Relaxed surfaces of CdBe3Te4 (I-42m)

Miller indices refer to the conventional cell with roughly a = 5.9 Å, c = 11.7 Å. A slab's termination, or an adsorbate's site, needn't be the most stable one. Unless it was free, the lattice is the bulk crystal's, which may come from another functional.

A (102) slab (15 Be, 5 Cd and 20 Te atoms), relaxed in r2SCAN:
40
Lattice="5.9019 0 0 0 16.6004 0 0 0 23.0375" pbc="T T F"
Te 1.866 8.286 7.008
Te 1.229 4.393 7.228
Te 1.389 16.222 7.236
Te 1.462 12.286 7.462
Cd 2.586 2.051 7.69
Be 2.644 6.207 7.879
Be 2.682 10.312 7.94
Be 2.633 14.314 7.969
Cd 0.201 8.232 9.275
Te 4.642 14.421 9.265
Be 0.111 16.488 9.318
Be 0.1 4.068 9.395
Te 4.673 1.966 9.493
Te 4.415 5.993 9.486
Be 0.06 12.335 9.484
Te 4.389 10.436 9.565
Te 1.687 4.06 11.345
Te 1.397 0.074 11.433
Be 3.046 1.976 11.4
Be 3.047 6.109 11.519
Cd 3.008 14.409 11.519
Be 3.046 10.242 11.638
Te 1.397 12.144 11.605
Te 1.687 8.158 11.693
Te 4.389 1.782 13.472
Te 4.673 10.252 13.545
Te 4.415 6.225 13.551
Be 0.1 8.151 13.642
Be 0.06 16.484 13.553
Be 0.111 12.331 13.719
Cd 0.201 3.986 13.762
Te 4.642 14.398 13.773
Be 2.682 1.907 15.097
Be 2.633 14.505 15.069
Be 2.644 6.011 15.159
Cd 2.586 10.167 15.348
Te 1.462 16.533 15.575
Te 1.229 7.825 15.809
Te 1.389 12.596 15.802
Te 1.866 3.932 16.029

A (110) slab (9 Be, 3 Cd and 12 Te atoms), relaxed in r2SCAN with the first 8 atoms held:
24
Lattice="7.1748 0 0 -2.32 6.7893 0 0 0 25.0133" pbc="T T F"
Te 3.705 2.481 11.363
Be 3.587 0 11.563
Be -1.16 3.395 11.563
Te -1.042 5.876 11.764
Be 0 0 13.65
Te -0.18 2.448 13.65
Cd 2.427 3.395 13.65
Te 2.48 6.168 13.65
Te -0.978 5.83 6.983
Te 3.609 2.55 7.388
Be 3.269 0.176 7.898
Be 5.745 3.639 7.898
Cd -2.221 6.719 9.339
Be 2.449 3.379 9.41
Te 0.072 2.723 9.528
Te 2.301 5.841 9.528
Te -1.017 5.858 15.515
Be -1.143 3.385 15.766
Be 1.282 6.777 15.766
Te 3.705 2.481 15.985
Be 2.089 3.637 17.286
Cd 6.877 0.213 17.414
Te -0.048 2.876 17.903
Te 2.118 5.905 17.903
